Relaxed crystal structures

ReO3F (Cmc21), relaxed in r2SCAN+rVV10:
{"group": "Cmc2_1", "cell": {"a": 3.651, "b": 14.897, "c": 5.216}, "sites": [["Re", "4a", 0, 0.1074, 0], ["O", "4a", 0, 0.1531, 0.2944], ["O", "4a", 0, 0.1988, 0.8109], ["O", "4a", 0, 0.4195, 0.4804], ["F", "4a", 0, 0.0214, 0.6798]]}

TcO3F (P21), relaxed in r2SCAN+rVV10:
{"group": "P2_1", "cell": {"a": 3.807, "b": 5.117, "c": 7.463, "beta": 104.33}, "sites": [["Tc", "2a", 0.1762, 0, 0.2186], ["F", "2a", 0.0186, 0.6849, 0.0428], ["O", "2a", 0.1595, 0.296, 0.3084], ["O", "2a", 0.2114, 0.8049, 0.4009], ["O", "2a", 0.6007, 0.9864, 0.1737]]}

ReO3F (Cmc21), relaxed in r2SCAN+rVV10:
{"group": "Cmc2_1", "cell": {"a": 5.555, "b": 8.177, "c": 5.517}, "sites": [["Re", "4a", 0, 0.2393, 0], ["O", "4a", 0, 0.0369, 0.0626], ["O", "8b", 0.2416, 0.2607, 0.8064], ["F", "4a", 0, 0.4556, 0.1204]]}

TcO3F (Cmc21), relaxed in r2SCAN+rVV10:
{"group": "Cmc2_1", "cell": {"a": 7.218, "b": 7.946, "c": 5.204}, "sites": [["Tc", "4a", 0, 0.2555, 0], ["O", "4a", 0, 0.0503, 0.0698], ["O", "8b", 0.1871, 0.2971, 0.8192], ["F", "4a", 0, 0.3921, 0.2854]]}

NpO3F (Immm), relaxed in r2SCAN+rVV10:
{"group": "Immm", "cell": {"a": 4.125, "b": 4.508, "c": 7.79}, "sites": [["Np", "2a", 0, 0, 0], ["O", "4i", 0, 0, 0.2247], ["O", "2b", 0.5, 0, 0], ["F", "2d", 0, 0.5, 0]]}

NpO3F (Cmcm), relaxed in r2SCAN+rVV10:
{"group": "Cmcm", "cell": {"a": 7.803, "b": 6.189, "c": 6.046}, "sites": [["Np", "4c", 0, 0.23, 0.25], ["O", "4a", 0, 0, 0], ["O", "8g", 0.224, 0.2418, 0.25], ["F", "4b", 0, 0.5, 0]]}

NpO3F (Cm), relaxed in r2SCAN+rVV10:
{"group": "Cm", "cell": {"a": 7.08, "b": 3.872, "c": 5.769, "beta": 114.53}, "sites": [["Np", "2a", 0, 0, 0], ["O", "2a", 0.0984, 0, 0.3298], ["O", "2a", 0.8909, 0, 0.67], ["O", "2a", 0.6701, 0, 0.0498], ["F", "2a", 0.2986, 0, 0.9125]]}

NpO3F (Immm), relaxed in r2SCAN:
{"group": "Immm", "cell": {"a": 4.135, "b": 4.527, "c": 8.233}, "sites": [["Np", "2a", 0, 0, 0], ["O", "4i", 0, 0, 0.2124], ["O", "2b", 0.5, 0, 0], ["F", "2d", 0, 0.5, 0]]}

TlBO3 (P6322), relaxed in r2SCAN+rVV10:
{"group": "P6_322", "cell": {"a": 4.911, "c": 5.533}, "sites": [["Tl", "2c", "1/3", "2/3", 0.25], ["B", "2a", 0, 0, 0], ["O", "6g", 0.2802, 0, 0]]}
